Relaxed structures from a DFT study of the etch step *AlF + *NH + HCl(g) → *AlF-Cl + *NH-H (HCl splitting its H-Cl bond over AlF and NH) on AlN(10-10), with one F on each top Al and one H on each top N

They can include metastable forms, forms that only their symmetry keeps from distorting, and reference structures, such as a clean host or a free molecule. Many lattices were held, and may come from another functional. Learned potentials proposed many of the starting structures, and made any amorphous part.

A slab (48 Al, 1 Cl, 12 F, 13 H and 48 N atoms), relaxed in r2SCAN+rVV10 with the first 60 atoms held:
122
Lattice="10.556 0 0 -4.6852 8.7729 0 0 0 27.5" pbc="T T F"
F 1.662 0.183 6
F 4.399 1.645 6
F 7.137 3.107 6
F -0.681 4.57 6
F 2.057 6.031 6
F 4.794 7.494 6
H 8.136 1.237 6.637
H 0.318 2.699 6.636
H 3.056 4.161 6.636
H 5.794 5.623 6.637
H -2.025 7.085 6.637
H 0.713 8.548 6.637
Al 1.38 0.71 7.552
N 8.307 0.917 7.597
Al 4.118 2.172 7.552
N 0.489 2.379 7.597
Al 6.856 3.635 7.552
N 3.227 3.841 7.597
Al -0.963 5.097 7.552
N 5.964 5.304 7.597
Al 1.775 6.559 7.552
N -1.854 6.766 7.597
Al 4.513 8.021 7.552
N 0.884 8.228 7.597
Al 6.636 0.751 8.45
N 3.015 0.944 8.467
Al -1.182 2.213 8.45
N 5.753 2.406 8.467
Al 1.556 3.675 8.45
N -2.065 3.868 8.467
Al 4.294 5.137 8.45
N 0.672 5.33 8.467
Al -3.524 6.599 8.45
N 3.41 6.792 8.467
Al -0.787 8.061 8.45
N -4.408 8.254 8.467
N 6.924 0.213 10.236
N -0.894 1.675 10.236
N 1.843 3.137 10.236
N 4.581 4.599 10.236
N -3.237 6.062 10.236
N -0.499 7.524 10.236
Al 0 0 10.25
Al 2.738 1.462 10.25
Al 5.476 2.924 10.25
Al -2.342 4.386 10.25
Al 0.395 5.848 10.25
Al 3.133 7.311 10.25
Al 5.278 0.001 11.14
Al 8.015 1.463 11.14
Al 0.197 2.925 11.14
Al 2.935 4.387 11.14
Al 5.673 5.849 11.14
Al -2.145 7.311 11.14
N 1.646 0.213 11.15
N 4.383 1.675 11.15
N 7.121 3.137 11.151
N -0.697 4.6 11.15
N 2.041 6.062 11.15
N 4.779 7.524 11.15
Al 1.369 0.733 12.939
N 8.292 0.944 12.929
Al 4.106 2.195 12.94
N 0.475 2.407 12.928
Al 6.844 3.656 12.939
N 3.213 3.869 12.928
Al -0.974 5.119 12.938
N 5.95 5.33 12.927
Al 1.764 6.581 12.94
N -1.867 6.793 12.927
Al 4.501 8.043 12.94
N 0.87 8.255 12.929
Al 6.647 0.732 13.828
N 3.015 0.944 13.842
Al -1.17 2.192 13.827
N 5.753 2.406 13.84
Al 1.568 3.656 13.826
N -2.065 3.867 13.838
Al 4.304 5.12 13.826
N 0.673 5.331 13.84
Al -3.515 6.582 13.822
N 3.409 6.793 13.843
Al -0.776 8.043 13.826
N -4.409 8.256 13.839
Al -0.01 0.018 15.626
N 6.923 0.213 15.611
Al 2.728 1.484 15.628
N -0.893 1.674 15.611
Al 5.465 2.944 15.624
N 1.845 3.139 15.608
Al -2.354 4.407 15.619
N 4.583 4.6 15.608
Al 0.387 5.868 15.623
N -3.236 6.061 15.601
Al 3.123 7.331 15.629
N -0.499 7.522 15.61
N 1.663 0.187 16.469
Al 8.027 1.444 16.523
N 4.4 1.65 16.477
Al 0.209 2.907 16.519
N 7.136 3.112 16.471
Al 2.947 4.368 16.521
N -0.685 4.575 16.469
Al 5.686 5.831 16.514
N 2.055 6.034 16.478
Al -2.138 7.293 16.509
N 4.792 7.494 16.473
Al 0.603 8.754 16.522
H 1.475 0.467 17.443
H 4.227 1.971 17.439
H 6.967 3.432 17.432
H -0.849 4.881 17.435
H 1.885 6.354 17.44
H 4.662 7.808 17.446
F 8.287 0.94 18.086
F 0.479 2.431 18.088
F 3.247 3.848 18.073
F 6.007 5.301 18.065
F -1.896 6.754 18.078
F 0.863 8.217 18.076
H -3.542 7.202 19.389
Cl -4.308 8.224 19.566

A slab (48 Al, 1 Cl, 12 F, 13 H and 48 N atoms), relaxed in r2SCAN+rVV10 with the first 60 atoms held:
122
Lattice="10.556 0 0 -4.6852 8.7729 0 0 0 27.5" pbc="T T F"
F 1.662 0.183 6
F 4.399 1.645 6
F 7.137 3.107 6
F -0.681 4.57 6
F 2.057 6.031 6
F 4.794 7.494 6
H 8.136 1.237 6.637
H 0.318 2.699 6.636
H 3.056 4.161 6.636
H 5.794 5.623 6.637
H -2.025 7.085 6.637
H 0.713 8.548 6.637
Al 1.38 0.71 7.552
N 8.307 0.917 7.597
Al 4.118 2.172 7.552
N 0.489 2.379 7.597
Al 6.856 3.635 7.552
N 3.227 3.841 7.597
Al -0.963 5.097 7.552
N 5.964 5.304 7.597
Al 1.775 6.559 7.552
N -1.854 6.766 7.597
Al 4.513 8.021 7.552
N 0.884 8.228 7.597
Al 6.636 0.751 8.45
N 3.015 0.944 8.467
Al -1.182 2.213 8.45
N 5.753 2.406 8.467
Al 1.556 3.675 8.45
N -2.065 3.868 8.467
Al 4.294 5.137 8.45
N 0.672 5.33 8.467
Al -3.524 6.599 8.45
N 3.41 6.792 8.467
Al -0.787 8.061 8.45
N -4.408 8.254 8.467
N 6.924 0.213 10.236
N -0.894 1.675 10.236
N 1.843 3.137 10.236
N 4.581 4.599 10.236
N -3.237 6.062 10.236
N -0.499 7.524 10.236
Al 0 0 10.25
Al 2.738 1.462 10.25
Al 5.476 2.924 10.25
Al -2.342 4.386 10.25
Al 0.395 5.848 10.25
Al 3.133 7.311 10.25
Al 5.278 0.001 11.14
Al 8.015 1.463 11.14
Al 0.197 2.925 11.14
Al 2.935 4.387 11.14
Al 5.673 5.849 11.14
Al -2.145 7.311 11.14
N 1.646 0.213 11.15
N 4.383 1.675 11.15
N 7.121 3.137 11.151
N -0.697 4.6 11.15
N 2.041 6.062 11.15
N 4.779 7.524 11.15
Al 1.369 0.734 12.939
N 8.293 0.944 12.928
Al 4.106 2.195 12.939
N 0.475 2.407 12.928
Al 6.844 3.657 12.938
N 3.213 3.869 12.929
Al -0.973 5.12 12.938
N 5.95 5.33 12.928
Al 1.764 6.582 12.939
N -1.867 6.793 12.928
Al 4.501 8.043 12.939
N 0.87 8.255 12.928
Al 6.647 0.733 13.826
N 3.016 0.945 13.841
Al -1.17 2.193 13.827
N 5.753 2.407 13.84
Al 1.567 3.656 13.827
N -2.065 3.868 13.838
Al 4.304 5.12 13.827
N 0.673 5.331 13.84
Al -3.515 6.583 13.822
N 3.409 6.794 13.842
Al -0.776 8.044 13.826
N -4.409 8.257 13.839
Al -0.009 0.019 15.626
N 6.923 0.215 15.609
Al 2.728 1.484 15.627
N -0.893 1.674 15.61
Al 5.465 2.945 15.623
N 1.845 3.139 15.609
Al -2.354 4.408 15.619
N 4.583 4.601 15.609
Al 0.387 5.869 15.624
N -3.237 6.062 15.602
Al 3.123 7.333 15.628
N -0.499 7.523 15.61
N 1.664 0.188 16.469
Al 8.026 1.446 16.521
N 4.399 1.65 16.477
Al 0.208 2.908 16.52
N 7.135 3.114 16.47
Al 2.947 4.369 16.522
N -0.685 4.576 16.469
Al 5.685 5.834 16.514
N 2.055 6.036 16.478
Al -2.137 7.293 16.511
N 4.791 7.497 16.472
Al 0.603 8.755 16.521
H 1.477 0.468 17.443
H 4.227 1.97 17.439
H 6.967 3.43 17.434
H -0.851 4.886 17.434
H 1.885 6.356 17.44
H 4.661 7.809 17.445
F 8.28 0.947 18.086
F 0.48 2.427 18.088
F 3.245 3.851 18.075
F 5.999 5.316 18.072
F -1.887 6.749 18.074
F 0.865 8.22 18.075
H -3.681 7.138 19.438
Cl -4.344 8.235 19.558

A slab (48 Al, 1 Cl, 12 F, 13 H and 48 N atoms), relaxed in r2SCAN+rVV10 with the first 60 atoms held:
122
Lattice="10.556 0 0 -4.6852 8.7729 0 0 0 27.5" pbc="T T F"
F 1.662 0.183 6
F 4.399 1.645 6
F 7.137 3.107 6
F -0.681 4.57 6
F 2.057 6.031 6
F 4.794 7.494 6
H 8.136 1.237 6.637
H 0.318 2.699 6.636
H 3.056 4.161 6.636
H 5.794 5.623 6.637
H -2.025 7.085 6.637
H 0.713 8.548 6.637
Al 1.38 0.71 7.552
N 8.307 0.917 7.597
Al 4.118 2.172 7.552
N 0.489 2.379 7.597
Al 6.856 3.635 7.552
N 3.226 3.841 7.597
Al -0.962 5.097 7.552
N 5.964 5.304 7.597
Al 1.775 6.559 7.552
N -1.854 6.766 7.597
Al 4.513 8.021 7.552
N 0.884 8.228 7.597
Al 6.636 0.751 8.45
Al -1.182 2.213 8.45
Al 1.556 3.675 8.45
Al 4.294 5.137 8.45
Al -3.524 6.599 8.45
Al -0.787 8.061 8.45
N 3.015 0.944 8.467
N 5.753 2.406 8.467
N -2.066 3.868 8.467
N 0.672 5.33 8.467
N 3.41 6.792 8.467
N -4.408 8.254 8.467
Al 0 0 10.25
N 6.924 0.213 10.236
Al 2.738 1.462 10.25
N -0.894 1.675 10.236
Al 5.476 2.924 10.25
N 1.843 3.137 10.236
Al -2.342 4.386 10.25
N 4.581 4.6 10.236
Al 0.395 5.848 10.25
N -3.237 6.062 10.236
Al 3.133 7.311 10.25
N -0.5 7.524 10.236
Al 5.278 0.001 11.14
Al 8.015 1.463 11.14
Al 0.197 2.925 11.14
Al 2.935 4.387 11.14
Al 5.673 5.849 11.14
Al -2.146 7.312 11.14
N 1.646 0.213 11.15
N 4.383 1.675 11.15
N 7.121 3.137 11.151
N -0.697 4.6 11.15
N 2.041 6.062 11.15
N 4.778 7.524 11.15
Al 1.379 0.722 12.946
N 8.281 0.942 12.928
Al 4.11 2.2 12.947
N 0.481 2.395 12.921
Al 6.842 3.651 12.942
N 3.217 3.872 12.922
Al -0.989 5.122 12.925
N 5.965 5.328 12.923
Al 1.753 6.594 12.928
N -1.866 6.801 12.934
Al 4.51 8.051 12.927
N 0.856 8.264 12.938
Al 6.63 0.738 13.844
Al 9.39 2.18 13.819
Al 1.567 3.654 13.799
N -2.057 3.852 13.822
Al 4.322 5.131 13.811
N 0.667 5.327 13.821
N 3.412 6.789 13.799
N -4.4 8.24 13.838
N 3.024 0.962 13.87
N 5.737 2.423 13.888
Al -3.5 6.56 13.862
Al -0.787 8.049 13.864
Al 0.023 0.004 15.621
N 6.962 0.156 15.587
Al 2.724 1.514 15.644
N 9.671 1.644 15.591
N 1.84 3.184 15.588
Al 8.195 4.366 15.604
N 4.553 4.716 15.604
Al 0.269 5.799 15.575
N -3.195 6.018 15.621
Al 3.24 7.32 15.561
N -0.538 7.496 15.636
Al 5.452 3.07 15.662
Al 2.905 4.483 16.43
N 1.688 0.227 16.478
Al 8.028 1.408 16.511
Al 0.217 2.859 16.508
N 7.145 3.064 16.456
N -0.694 4.487 16.455
N 1.928 6.235 16.489
N 4.809 7.507 16.495
Al 0.926 8.11 16.58
N 4.246 1.997 16.69
Al 5.811 5.907 16.76
Al -2.227 7.262 16.753
H 4.732 1.303 17.27
H 1.445 0.556 17.423
H 3.886 2.601 17.449
H 6.972 3.38 17.419
H -0.828 4.822 17.418
H 4.633 7.928 17.418
H 1.925 6.179 17.519
F -3.638 6.895 17.902
F 5.712 0.124 18.048
F 5.658 4.751 17.996
F 8.404 0.905 18.056
F 0.534 2.348 18.06
F 2.916 4.165 18.066
Cl -0.926 6.834 18.516
